Relaxed structures from a DFT study of an adlayer of CH2CHCH2 on Si-terminated MnP-type RhSi(011) (axes b < a < c)

They can include metastable forms and reference structures, such as a clean host or a free molecule. Learned potentials proposed many of the starting structures, and made any amorphous part.

A slab (C24H40Rh48Si48), relaxed in rev-vdW-DF2 with the first 48 atoms held:
160
Lattice="13.2151 0 0 -5.5688 11.9845 0 0 0 25" pbc="T T F"
Si 12.645 1.027 6
Si 5.431 1.414 6
Si 7.949 4.023 6
Si 0.735 4.41 6
Si 3.253 7.019 6
Si 9.255 7.406 6
Si -1.443 10.016 6
Si 4.559 10.403 6
Rh 10.353 0.718 6.726
Rh 1.421 2.201 6.726
Rh 5.657 3.714 6.726
Rh 9.94 5.197 6.726
Rh 0.961 6.71 6.726
Rh 5.244 8.194 6.726
Rh -3.735 9.707 6.726
Rh 0.548 11.19 6.726
Rh 3.475 0.243 6.992
Rh 7.711 1.756 6.992
Rh -1.221 3.239 6.992
Rh 3.015 4.752 6.992
Rh 7.298 6.235 6.992
Rh -1.681 7.748 6.992
Rh 2.602 9.231 6.992
Rh 6.838 10.744 6.992
Si 3.701 2.543 7.718
Si 9.702 2.93 7.718
Si -0.995 5.539 7.718
Si 5.006 5.926 7.718
Si 7.524 8.535 7.718
Si 0.31 8.922 7.718
Si 2.828 11.531 7.718
Si -4.386 11.918 7.718
Si 0.161 2.173 8.795
Si 6.162 2.559 8.795
Si 8.68 5.169 8.795
Si 1.466 5.556 8.795
Si 3.984 8.165 8.795
Si -3.23 8.552 8.795
Si -0.712 11.161 8.795
Si 5.289 11.548 8.795
Rh 6.848 0.35 9.521
Rh 11.084 1.863 9.521
Rh 2.152 3.346 9.521
Rh 6.388 4.859 9.521
Rh -2.544 6.343 9.521
Rh 1.692 7.856 9.521
Rh 5.975 9.339 9.521
Rh -3.004 10.852 9.521
Rh 4.245 1.405 9.711
Rh -0.449 4.394 9.713
Rh 8.056 7.379 9.737
Rh -0.959 8.931 9.715
Rh 3.368 10.385 9.709
Rh 7.558 11.923 9.704
Rh 8.46 2.967 9.757
Rh 3.733 5.914 9.782
Si 1.955 1.07 10.446
Si 9.108 0.726 10.476
Si 4.377 3.718 10.516
Si 10.489 4.093 10.462
Si -0.286 6.731 10.456
Si 5.793 7.062 10.502
Si 8.243 9.711 10.47
Si 1.086 10.064 10.474
Si 5.665 0.407 11.718
Si 11.624 0.806 11.71
Si 0.952 3.374 11.675
Si 6.932 3.775 11.656
Si 9.509 6.374 11.719
Si 2.252 6.833 11.716
Si 4.791 9.404 11.707
Si -2.455 9.767 11.733
Rh 3.327 0.117 12.147
Rh 7.706 1.564 12.199
Rh -1.401 3.173 12.172
Rh -1.672 7.559 12.202
Rh 2.454 9.174 12.204
Rh 6.848 10.574 12.179
Rh 7.18 6.109 12.32
Rh 0.686 1.093 12.387
Rh 4.964 2.598 12.437
Rh 0.294 5.599 12.369
Rh 4.525 7.116 12.412
Rh 8.805 8.564 12.408
Rh -0.183 10.103 12.399
Rh 4.11 11.578 12.411
Rh 9.149 4.078 12.498
Rh 2.924 4.598 12.466
Si 2.719 2.127 13.247
Si 5.219 4.907 13.215
Si 9.943 1.896 13.306
Si -1.952 5.292 13.275
Si 0.526 7.937 13.286
Si 6.51 8.368 13.267
Si -4.178 10.898 13.278
Si 1.816 11.323 13.293
H 0.817 4.02 14.503
C 8.336 4.366 14.543
C 7.358 5.417 14.566
H 2.157 6.087 14.639
C 1.892 3.962 14.718
C 2.652 5.123 14.697
H 7.933 3.373 14.765
H 7.736 6.383 14.909
H 12.43 1.128 14.987
H 5.632 1.258 15.035
C 5.953 5.037 14.966
H 4.841 10.328 15.011
C 2.413 2.629 15.074
H 9.261 4.593 15.067
H -1.824 10.126 15.148
C 10.286 1.613 15.187
H 3.599 5.125 15.233
C -1.868 5.546 15.191
H -2.159 7.726 15.189
C 0.753 8.008 15.218
C 6.077 8.508 15.152
H 2.67 9.109 15.182
C -3.957 10.674 15.179
C 1.472 11.55 15.186
H 5.249 7.79 15.287
H 9.911 0.593 15.386
H -0.774 5.579 15.352
H -4.37 9.668 15.379
H 0.727 10.774 15.436
H 5.469 5.852 15.522
H 0.054 8.826 15.485
C 6.511 0.898 15.589
C 11.72 1.717 15.584
H 1.687 1.973 15.565
H 3.365 2.66 15.626
H 5.911 4.117 15.566
C 5.622 9.848 15.619
H 10.992 4.661 15.737
C -2.497 6.805 15.681
H 0.361 7.11 15.718
C 2.12 8.332 15.726
C -2.553 10.768 15.663
H -4.612 11.396 15.697
H 9.664 2.302 15.781
H 6.926 8.153 15.763
H 2.387 11.308 15.755
C 6.997 1.635 16.595
C -1.039 2.443 16.613
C 9.782 6.897 16.634
C 6.068 10.467 16.717
C -2.129 11.559 16.656
C 2.711 7.744 16.772
H 0.02 2.476 16.874
H 6.545 2.585 16.887
H 9.385 7.867 16.943
H 5.689 11.441 17.027
H -1.085 11.584 16.97
H 3.704 8.05 17.107
H 2.746 0.224 17.197
H 7.854 1.298 17.185
H 11.5 3.02 17.249
H 9.399 6.015 17.155
H 2.213 6.952 17.34
H 6.843 10.017 17.345

A slab (C24H40Rh48Si48), relaxed in rev-vdW-DF2 with the first 48 atoms held:
160
Lattice="13.2151 0 0 -5.5688 11.9845 0 0 0 25" pbc="T T F"
Si 12.645 1.027 6
Si 5.431 1.414 6
Si 7.949 4.023 6
Si 0.735 4.41 6
Si 3.253 7.019 6
Si 9.255 7.406 6
Si -1.443 10.016 6
Si 4.559 10.403 6
Rh 10.353 0.718 6.726
Rh 1.421 2.201 6.726
Rh 5.657 3.714 6.726
Rh 9.94 5.197 6.726
Rh 0.961 6.71 6.726
Rh 5.244 8.194 6.726
Rh -3.735 9.707 6.726
Rh 0.548 11.19 6.726
Rh 3.475 0.243 6.992
Rh 7.711 1.756 6.992
Rh -1.221 3.239 6.992
Rh 3.015 4.752 6.992
Rh 7.298 6.235 6.992
Rh -1.681 7.748 6.992
Rh 2.602 9.231 6.992
Rh 6.838 10.744 6.992
Si 3.701 2.543 7.718
Si 9.702 2.93 7.718
Si -0.995 5.539 7.718
Si 5.006 5.926 7.718
Si 7.524 8.535 7.718
Si 0.31 8.922 7.718
Si 2.828 11.531 7.718
Si -4.386 11.918 7.718
Si 0.161 2.173 8.795
Si 6.162 2.559 8.795
Si 8.68 5.169 8.795
Si 1.466 5.556 8.795
Si 3.984 8.165 8.795
Si -3.23 8.552 8.795
Si -0.712 11.161 8.795
Si 5.289 11.548 8.795
Rh 6.848 0.35 9.521
Rh 11.084 1.863 9.521
Rh 2.152 3.346 9.521
Rh 6.388 4.859 9.521
Rh -2.544 6.343 9.521
Rh 1.692 7.856 9.521
Rh 5.975 9.339 9.521
Rh -3.004 10.852 9.521
Rh 4.245 1.396 9.709
Rh 8.433 2.939 9.71
Rh -0.451 4.392 9.71
Rh 3.737 5.935 9.712
Rh 8.067 7.389 9.707
Rh -0.959 8.932 9.71
Rh 3.372 10.384 9.71
Rh 7.56 11.927 9.711
Si 9.112 0.727 10.467
Si 1.953 1.079 10.467
Si 4.413 3.725 10.47
Si 10.473 4.075 10.467
Si -0.278 6.719 10.469
Si 5.771 7.074 10.471
Si 8.238 9.715 10.47
Si 1.082 10.067 10.467
Si 5.681 0.431 11.74
Si 11.648 0.836 11.739
Si 0.99 3.43 11.742
Si 6.953 3.832 11.732
Si 9.508 6.421 11.739
Si 2.258 6.83 11.745
Si 4.808 9.412 11.744
Si -2.442 9.828 11.74
Rh 3.328 0.189 12.188
Rh 7.727 1.599 12.187
Rh -1.364 3.185 12.184
Rh 3.036 4.597 12.202
Rh 7.16 6.182 12.176
Rh -1.667 7.593 12.184
Rh 2.455 9.175 12.188
Rh 6.851 10.586 12.19
Rh 0.706 1.152 12.41
Rh 5.004 2.62 12.408
Rh 9.227 4.144 12.413
Rh 0.311 5.622 12.416
Rh 4.533 7.135 12.428
Rh 8.83 8.615 12.414
Rh -0.167 10.141 12.408
Rh 4.133 11.608 12.41
Si 9.898 1.947 13.296
Si 2.73 2.304 13.301
Si 5.227 4.948 13.295
Si -1.965 5.299 13.297
Si 0.497 7.947 13.299
Si 6.557 8.29 13.299
Si -4.196 10.939 13.298
Si 1.857 11.292 13.297
H 3.631 6.889 15.069
C 10.098 2.039 15.207
C 2.742 2.498 15.217
C 5.616 4.881 15.174
C -1.918 5.494 15.211
C 0.613 8.092 15.215
C 6.571 8.441 15.214
H -0.735 9.851 15.233
C -4.039 11.062 15.211
C 1.89 11.489 15.21
H 0.147 0.807 15.286
H 4.905 2.042 15.315
H 11.07 2.548 15.341
H 8.748 3.789 15.344
H 0.246 5.03 15.266
H 6.485 5.551 15.306
H 8.755 8.067 15.271
H 4.046 10.987 15.276
H 7.514 0.599 15.361
H 2.78 3.592 15.368
H 5.994 3.869 15.395
H -1.877 6.588 15.361
H 1.58 8.598 15.383
H 6.548 9.532 15.396
H -3.079 11.589 15.362
H 10.184 1.042 15.664
H 1.812 2.13 15.677
H 10.376 5.132 15.691
H 0.666 7.109 15.707
H 5.664 8.007 15.666
H -3.95 10.075 15.686
H 0.96 11.14 15.684
C 3.947 1.846 15.816
C 9.001 2.838 15.835
C -0.704 4.835 15.785
C 7.813 7.839 15.791
C -0.509 8.915 15.764
C 3.091 10.818 15.796
C -5.168 11.85 15.794
C 3.645 6.261 15.968
C 4.522 5.262 16.125
H 2.902 6.491 16.734
C -0.687 4.023 16.849
C -1.255 8.598 16.829
C 3.95 1.041 16.885
C 8.302 2.483 16.921
C 7.867 7.04 16.863
C 3.094 10.024 16.873
C 7.321 11.496 16.862
H 4.459 4.661 17.041
H 12.078 0.143 17.229
H 0.244 3.576 17.204
H 8.816 6.636 17.221
H -2.058 9.253 17.174
H 4.016 9.565 17.235
H 4.877 0.599 17.258
H 7.513 3.123 17.32
H 3.03 0.801 17.425
H 8.5 1.546 17.448
H -1.599 3.785 17.403
H 6.966 6.771 17.422
H -1.082 7.679 17.397
H 2.177 9.811 17.43
H 7.52 10.57 17.408

A slab (C24H40Rh48Si48), relaxed in rev-vdW-DF2 with the first 48 atoms held:
160
Lattice="13.2151 0 0 -5.5688 11.9845 0 0 0 25" pbc="T T F"
Si 12.645 1.027 6
Si 5.431 1.414 6
Si 7.949 4.023 6
Si 0.735 4.41 6
Si 3.253 7.019 6
Si 9.255 7.406 6
Si -1.443 10.016 6
Si 4.559 10.403 6
Rh 10.353 0.718 6.726
Rh 1.421 2.201 6.726
Rh 5.657 3.714 6.726
Rh 9.94 5.197 6.726
Rh 0.961 6.71 6.726
Rh 5.244 8.194 6.726
Rh -3.735 9.707 6.726
Rh 0.548 11.19 6.726
Rh 3.475 0.243 6.992
Rh 7.711 1.756 6.992
Rh -1.221 3.239 6.992
Rh 3.015 4.752 6.992
Rh 7.298 6.235 6.992
Rh -1.681 7.748 6.992
Rh 2.602 9.231 6.992
Rh 6.838 10.744 6.992
Si 3.701 2.543 7.718
Si 9.702 2.93 7.718
Si -0.995 5.539 7.718
Si 5.006 5.926 7.718
Si 7.524 8.535 7.718
Si 0.31 8.922 7.718
Si 2.828 11.531 7.718
Si -4.386 11.918 7.718
Si 0.161 2.173 8.795
Si 6.162 2.559 8.795
Si 8.68 5.169 8.795
Si 1.466 5.556 8.795
Si 3.984 8.165 8.795
Si -3.23 8.552 8.795
Si -0.712 11.161 8.795
Si 5.289 11.548 8.795
Rh 6.848 0.35 9.521
Rh 11.084 1.863 9.521
Rh 2.152 3.346 9.521
Rh 6.388 4.859 9.521
Rh -2.544 6.343 9.521
Rh 1.692 7.856 9.521
Rh 5.975 9.339 9.521
Rh -3.004 10.852 9.521
Rh 4.247 1.398 9.713
Rh 8.442 2.951 9.733
Rh -0.46 4.389 9.721
Rh 3.741 5.937 9.709
Rh 8.067 7.389 9.709
Rh -0.958 8.933 9.713
Rh 3.372 10.385 9.707
Rh 7.562 11.928 9.712
Si 9.102 0.733 10.482
Si 1.957 1.076 10.475
Si 4.41 3.724 10.464
Si 10.45 4.084 10.532
Si -0.289 6.725 10.466
Si 5.78 7.072 10.474
Si 8.241 9.716 10.476
Si 1.081 10.069 10.473
Si 5.693 0.414 11.736
Si 11.642 0.825 11.711
Si 0.972 3.402 11.731
Si 6.964 3.821 11.699
Si 9.514 6.392 11.741
Si 2.254 6.822 11.723
Si 4.81 9.407 11.722
Si -2.443 9.814 11.735
Rh 3.336 0.187 12.195
Rh 7.738 1.589 12.229
Rh -1.376 3.187 12.221
Rh 3.019 4.584 12.188
Rh 7.149 6.191 12.2
Rh -1.656 7.585 12.21
Rh 2.46 9.179 12.19
Rh 6.862 10.584 12.198
Rh 0.694 1.126 12.415
Rh 5.006 2.606 12.4
Rh 0.309 5.597 12.385
Rh 4.519 7.13 12.411
Rh 8.826 8.588 12.408
Rh -0.173 10.118 12.415
Rh 4.127 11.582 12.404
Rh 9.202 4.127 12.552
Si 5.187 4.931 13.226
Si 9.965 1.904 13.313
Si 2.727 2.304 13.284
Si -1.942 5.329 13.322
Si 0.555 7.938 13.286
Si 6.538 8.34 13.281
Si -4.157 10.929 13.288
Si 1.849 11.308 13.299
H 12.491 1.203 14.983
H 7.806 3 15.003
C 8.108 4.045 14.962
H 3.106 7.516 15.025
H 5.519 0.965 15.146
H 9.157 4.288 15.115
C 5.718 4.771 15.088
C 7.166 5.025 15.068
H 7.506 6.062 15.136
H -1.81 9.992 15.08
H 4.812 10.13 15.119
C 10.316 1.512 15.176
C 2.482 2.437 15.19
H 1.114 4.16 15.153
C -1.939 5.562 15.239
C 0.91 7.644 15.165
H -2.173 7.749 15.238
C 6.226 8.443 15.187
C -3.915 10.653 15.178
C 1.524 11.408 15.195
H 10.04 0.446 15.274
H 0.718 6.563 15.286
H 1.736 1.658 15.43
H 5.458 3.762 15.434
H 5.494 7.64 15.392
H -4.398 9.675 15.354
H 0.871 10.538 15.391
H -0.862 5.549 15.483
C 11.732 1.713 15.595
C 2.015 3.775 15.649
C 2.294 7.93 15.64
C 6.434 0.669 15.676
H 3.422 2.143 15.688
H 10.854 4.684 15.748
H 5.15 5.518 15.662
C -2.552 6.835 15.71
H 7.155 8.181 15.724
C 5.688 9.749 15.662
C -2.504 10.619 15.658
H 2.468 11.22 15.734
H -4.509 11.401 15.73
H 9.629 2.081 15.822
H 0.158 8.172 15.777
C 2.595 4.507 16.608
C 9.71 6.945 16.644
C 6.854 1.4 16.715
C -1.091 2.435 16.651
C 6.171 10.445 16.697
C -2.047 11.271 16.732
C 2.594 8.6 16.758
H -0.04 2.551 16.916
H 2.21 5.483 16.905
H 6.318 2.291 17.048
H 9.339 7.923 16.956
H 5.734 11.393 17.012
H 3.481 4.145 17.137
H 9.292 6.069 17.148
H 3.626 8.763 17.072
H -1.007 11.198 17.05
H 7.749 1.125 17.28
H 11.397 2.937 17.297
H 7.03 10.086 17.271
H -2.704 11.905 17.334
H 1.81 9.014 17.398

A slab (C30H50Rh48Si48), relaxed in rev-vdW-DF2 with the first 48 atoms held:
176
Lattice="13.2151 0 0 -5.5688 11.9845 0 0 0 25" pbc="T T F"
Si 12.645 1.027 6
Si 5.431 1.414 6
Si 7.949 4.023 6
Si 0.735 4.41 6
Si 3.253 7.019 6
Si 9.255 7.406 6
Si -1.443 10.016 6
Si 4.559 10.403 6
Rh 10.353 0.718 6.726
Rh 1.421 2.201 6.726
Rh 5.657 3.714 6.726
Rh 9.94 5.197 6.726
Rh 0.961 6.71 6.726
Rh 5.244 8.194 6.726
Rh -3.735 9.707 6.726
Rh 0.548 11.19 6.726
Rh 3.475 0.243 6.992
Rh 7.711 1.756 6.992
Rh -1.221 3.239 6.992
Rh 3.015 4.752 6.992
Rh 7.298 6.235 6.992
Rh -1.681 7.748 6.992
Rh 2.602 9.231 6.992
Rh 6.838 10.744 6.992
Si 3.701 2.543 7.718
Si 9.702 2.93 7.718
Si -0.995 5.539 7.718
Si 5.006 5.926 7.718
Si 7.524 8.535 7.718
Si 0.31 8.922 7.718
Si 2.828 11.531 7.718
Si -4.386 11.918 7.718
Si 0.161 2.173 8.795
Si 6.162 2.559 8.795
Si 8.68 5.169 8.795
Si 1.466 5.556 8.795
Si 3.984 8.165 8.795
Si -3.23 8.552 8.795
Si -0.712 11.161 8.795
Si 5.289 11.548 8.795
Rh 6.848 0.35 9.521
Rh 11.084 1.863 9.521
Rh 2.152 3.346 9.521
Rh 6.388 4.859 9.521
Rh -2.544 6.343 9.521
Rh 1.692 7.856 9.521
Rh 5.975 9.339 9.521
Rh -3.004 10.852 9.521
Rh 4.237 1.396 9.693
Rh 8.44 2.932 9.712
Rh 3.729 5.914 9.746
Rh 8.061 7.39 9.697
Rh -0.953 8.921 9.716
Rh 7.549 11.902 9.746
Rh -0.45 4.41 9.754
Rh 3.369 10.4 9.758
Si 1.94 1.078 10.435
Si 5.759 7.078 10.446
Si 9.146 0.709 10.524
Si 4.41 3.722 10.48
Si 10.496 4.052 10.486
Si -0.241 6.7 10.53
Si 8.23 9.714 10.5
Si 1.103 10.037 10.495
Si 5.657 0.437 11.652
Si 11.573 0.836 11.697
Si 0.952 3.406 11.659
Si 6.953 3.816 11.667
Si 9.488 6.46 11.683
Si 2.196 6.823 11.7
Si 4.752 9.417 11.676
Si -2.449 9.789 11.688
Rh 3.324 0.165 12.119
Rh 7.146 6.184 12.135
Rh 7.718 1.62 12.174
Rh -1.656 7.596 12.197
Rh -1.408 3.149 12.291
Rh 2.41 9.138 12.307
Rh 0.681 1.118 12.381
Rh 4.98 2.605 12.403
Rh 9.208 4.191 12.38
Rh 2.956 4.593 12.366
Rh 4.51 7.118 12.4
Rh 8.788 8.616 12.437
Rh -0.188 10.153 12.387
Rh 6.737 10.604 12.378
Rh 0.268 5.538 12.648
Rh 4.045 11.576 12.67
Si 5.304 4.895 13.24
Si 9.845 2.042 13.324
Si 2.721 2.208 13.295
Si -2.075 5.424 13.332
Si 6.501 8.244 13.321
Si -4.08 10.925 13.259
Si 1.708 11.438 13.346
Si 0.474 7.996 13.36
H 0.595 3.194 14.235
H 4.207 9.317 14.341
C 2.646 5.135 14.435
C 6.361 11.186 14.431
C 0.28 4.196 14.521
H 12.445 0.159 14.611
C 1.196 5.243 14.646
H 3.125 6.108 14.628
C 3.95 10.344 14.602
C 4.923 11.35 14.676
H 5.826 0.707 14.773
H 6.924 5.162 14.942
H 3.111 4.373 15.074
C 5.887 4.801 15.086
H 8.771 6.374 15.064
H -2.025 9.483 15.112
H 6.796 10.418 15.074
C 0.877 11.829 15.08
H 3.155 0.88 15.19
C 2.832 1.938 15.209
C 9.676 2.379 15.221
H 6.431 2.683 15.226
H 9.293 3.419 15.203
H -0.599 4.222 15.154
C -2.363 5.663 15.225
C -3.875 10.66 15.162
H 0.156 11.016 15.233
H 10.224 0.212 15.305
H 0.877 6.063 15.283
H 6.951 7.033 15.319
C 6.569 8.062 15.263
C 0.419 8.24 15.294
H 0.14 9.306 15.325
H 3.087 10.452 15.258
H -4.536 9.8 15.352
H 8.849 1.768 15.599
H 3.693 2.507 15.589
C 9.693 6.502 15.642
H 7.379 8.695 15.65
H 11.82 2.62 15.727
H 10.722 4.657 15.655
H 5.362 5.548 15.7
H -1.439 6.061 15.674
H -0.441 7.695 15.714
C -2.527 10.285 15.665
H -4.285 11.509 15.729
C 5.963 3.498 15.793
H 2.549 8.54 15.761
H 0.76 1.531 15.861
H 4.531 7.523 15.909
C 1.67 2.086 16.125
C 10.865 2.26 16.119
C 1.642 8.047 16.122
C 5.384 8.169 16.154
C 7.142 0.153 16.358
H 7.459 1.19 16.492
C 9.717 7.34 16.683
C -1.959 10.8 16.762
C 5.543 3.282 17.045
H 8.837 7.902 16.998
H -0.993 10.453 17.131
C 1.653 2.827 17.241
C 5.294 8.966 17.225
C 10.855 1.709 17.339
C 1.713 7.336 17.254
H -2.589 7.489 17.273
H -2.448 11.588 17.343
H 1.483 10.252 17.362
C 1.786 11.3 17.382
H 5.633 2.306 17.524
H 6.11 9.637 17.507
H 2.525 3.408 17.552
H 5.082 4.084 17.629
H 0.841 6.816 17.663
H 9.94 1.305 17.779
H 2.648 7.238 17.808
H 4.398 8.993 17.846
H 11.766 1.634 17.935
H 0.766 2.886 17.873
H 2.281 11.647 18.291

A slab (C30H50Rh48Si48), relaxed in rev-vdW-DF2 with the first 48 atoms held:
176
Lattice="13.2151 0 0 -5.5688 11.9845 0 0 0 25" pbc="T T F"
Si 12.645 1.027 6
Si 5.431 1.414 6
Si 7.949 4.023 6
Si 0.735 4.41 6
Si 3.253 7.019 6
Si 9.255 7.406 6
Si -1.443 10.016 6
Si 4.559 10.403 6
Rh 10.353 0.718 6.726
Rh 1.421 2.201 6.726
Rh 5.657 3.714 6.726
Rh 9.94 5.197 6.726
Rh 0.961 6.71 6.726
Rh 5.244 8.194 6.726
Rh -3.735 9.707 6.726
Rh 0.548 11.19 6.726
Rh 3.475 0.243 6.992
Rh 7.711 1.756 6.992
Rh -1.221 3.239 6.992
Rh 3.015 4.752 6.992
Rh 7.298 6.235 6.992
Rh -1.681 7.748 6.992
Rh 2.602 9.231 6.992
Rh 6.838 10.744 6.992
Si 3.701 2.543 7.718
Si 9.702 2.93 7.718
Si -0.995 5.539 7.718
Si 5.006 5.926 7.718
Si 7.524 8.535 7.718
Si 0.31 8.922 7.718
Si 2.828 11.531 7.718
Si -4.386 11.918 7.718
Si 0.161 2.173 8.795
Si 6.162 2.559 8.795
Si 8.68 5.169 8.795
Si 1.466 5.556 8.795
Si 3.984 8.165 8.795
Si -3.23 8.552 8.795
Si -0.712 11.161 8.795
Si 5.289 11.548 8.795
Rh 6.848 0.35 9.521
Rh 11.084 1.863 9.521
Rh 2.152 3.346 9.521
Rh 6.388 4.859 9.521
Rh -2.544 6.343 9.521
Rh 1.692 7.856 9.521
Rh 5.975 9.339 9.521
Rh -3.004 10.852 9.521
Rh 4.237 1.397 9.695
Rh 8.436 2.926 9.713
Rh 3.728 5.914 9.749
Rh 8.061 7.39 9.695
Rh -0.956 8.918 9.713
Rh 7.551 11.906 9.749
Rh -0.45 4.41 9.753
Rh 3.373 10.402 9.753
Si 1.938 1.084 10.442
Si 5.761 7.077 10.442
Si 9.149 0.706 10.537
Si 4.409 3.723 10.488
Si 10.499 4.048 10.477
Si -0.242 6.699 10.537
Si 8.232 9.716 10.488
Si 1.107 10.041 10.477
Si 5.659 0.446 11.66
Si 11.584 0.838 11.702
Si 0.943 3.427 11.679
Si 6.941 3.801 11.679
Si 9.482 6.438 11.66
Si 2.192 6.83 11.702
Si 4.766 9.419 11.679
Si -2.451 9.793 11.679
Rh 3.322 0.172 12.124
Rh 7.145 6.164 12.124
Rh 7.723 1.605 12.196
Rh -1.669 7.597 12.196
Rh -1.405 3.158 12.291
Rh 2.418 9.15 12.291
Rh 0.688 1.135 12.397
Rh 4.979 2.613 12.415
Rh 9.197 4.153 12.355
Rh 2.942 4.603 12.37
Rh 4.511 7.128 12.397
Rh 8.802 8.605 12.415
Rh -0.195 10.146 12.355
Rh 6.765 10.595 12.37
Rh 0.253 5.573 12.678
Rh 4.075 11.565 12.678
Si 9.868 2.029 13.349
Si 2.72 2.223 13.306
Si 5.314 4.93 13.258
Si -2.1 5.426 13.319
Si 0.476 8.021 13.349
Si 6.543 8.215 13.306
Si -4.078 10.923 13.258
Si 1.723 11.418 13.319
H 0.432 3.312 14.372
C 2.612 5.131 14.44
H 4.255 9.304 14.372
C 6.434 11.123 14.44
H 12.546 0.072 14.649
C 0.194 4.349 14.617
H 3.155 6.065 14.649
C 4.016 10.34 14.616
C 1.183 5.335 14.675
C 5.005 11.326 14.675
H 9.287 5.479 14.856
H -0.105 11.473 14.856
H 7.502 3.712 15.031
H -1.891 9.704 15.032
H 3.012 4.327 15.062
C 10.356 5.657 15.089
H 6.835 10.319 15.062
C 0.964 11.65 15.089
H 3.15 0.87 15.187
C 2.889 1.943 15.222
H 6.383 1.854 15.176
C 5.544 4.703 15.166
H 6.973 6.862 15.187
H -3.011 7.845 15.174
C 6.712 7.935 15.222
C -3.849 10.696 15.166
H 10.323 0.206 15.28
C 9.812 2.306 15.265
H 9.459 3.35 15.282
H -0.673 4.488 15.257
H 0.933 6.199 15.28
C 0.419 8.299 15.265
H 0.065 9.343 15.281
H 3.149 10.479 15.257
H 4.915 3.828 15.403
H -4.478 9.822 15.404
H 3.802 2.443 15.587
C 6.924 4.412 15.645
H 7.624 8.435 15.587
C -2.469 10.405 15.645
H 8.997 1.707 15.698
H 11.957 2.65 15.675
H 5.11 5.549 15.721
H -0.397 7.7 15.698
H 2.564 8.642 15.676
H -4.282 11.543 15.721
C 6.62 0.973 15.786
H 10.666 4.85 15.769
C -2.773 6.965 15.785
H 1.273 10.841 15.769
H 0.828 1.643 15.943
H 4.651 7.634 15.943
C 11.051 2.202 16.089
C 1.657 8.195 16.09
C 1.771 2.154 16.177
C 5.594 8.146 16.177
C 7.459 4.895 16.772
C -1.933 10.888 16.772
C 6.92 1.128 17.081
H 8.464 4.615 17.095
C -2.475 7.122 17.08
H -0.928 10.608 17.095
C 11.135 1.591 17.278
C 1.832 2.898 17.288
C 1.739 7.586 17.28
C 5.653 8.89 17.288
H 6.914 5.595 17.411
H -2.478 11.589 17.411
H 6.948 2.116 17.543
H -2.449 8.111 17.541
H 2.744 3.433 17.568
H 6.565 9.425 17.568
H 7.155 0.267 17.715
H 10.267 1.108 17.736
H -2.239 6.262 17.715
H 0.87 7.105 17.738
H 12.076 1.544 17.828
H 2.68 7.539 17.831
H 4.793 8.999 17.95
H 0.971 3.008 17.95
